CsVI6 (F-43m)

CsVI6 was built from CsVCl6 (F-43m; itself a constructed crystal) by replacing Cl by I.

Structure relaxed by r2SCAN in the program VASP. Also run on that structure: WC (GPAW). Relaxed separately: PBEsol (Quantum ESPRESSO) and the machine-learned potential PET-OMat-S.

Computing times, on virtual CPUs of a shared Intel Xeon server
Method | k-points | One run
r2SCAN (VASP) | 7×7×7 | not given
r2SCAN (GPAW) | 7×7×7 | 6.6 min on 8 CPUs
PBEsol (Quantum ESPRESSO) | 7×7×7 | not given
WC (GPAW) | 7×7×7 | 4.6 min on 6 CPUs
TPSS (VASP) | 7×7×7 | not given
PET-OMat-S | n/a | under 1 s on 1 CPU
One run is the wall time to compute the 8-atom cell from scratch, at fixed geometry with those k-points, plus any analysis of its bands, orbitals and charges, which differs between methods.

r2SCAN tends to overstate a metal's moments. r2SCAN often misses the gap of magnetic compounds like this one. The formation energy's elemental references include the I2 molecule. The density of states is a broadened average over interpolated bands, and can be 20% or more from the value at the Fermi level itself. The spins were started parallel, and another order may lie lower.

The crystal is cubic (F-43m). Its primitive cell in extended XYZ format, in Å:
8
Lattice="0 5.6392 5.6392 5.6392 0 5.6392 5.6392 5.6392 0" pbc="T T T"
I 5.743 8.459 8.459
I 8.459 8.459 11.174
I 11.174 8.459 8.459
I 8.459 8.459 5.743
I 8.459 5.743 8.459
I 8.459 11.174 8.459
V 8.459 8.459 8.459
Cs 0 0 0

Property | r2SCAN | PBEsol | PET-OMat-S | WC
Formation energy (eV/atom) | −0.858 | −0.791 | −0.719 | n/a
Spin moment per atom (μB) | 0.01 | 0.05 | n/a | 0.07
Volume per atom (Å³) | 44.83 | 40.82 | 48.06 | n/a
Density of states at E_F (states/eV per atom) | 1.28 | 1.11 | n/a | 1.26

It has no band gap in r2SCAN, and the states at the Fermi level are mainly I p and V d. Local-orbital LDA in the program SIESTA disagrees on the formation energy, giving −1.244 eV/atom. The hybrid HSE06 in the program VASP has no result, as it failed a test of convergence.

At 0 K, PET-OMat-S finds almost no stiffness against one strain.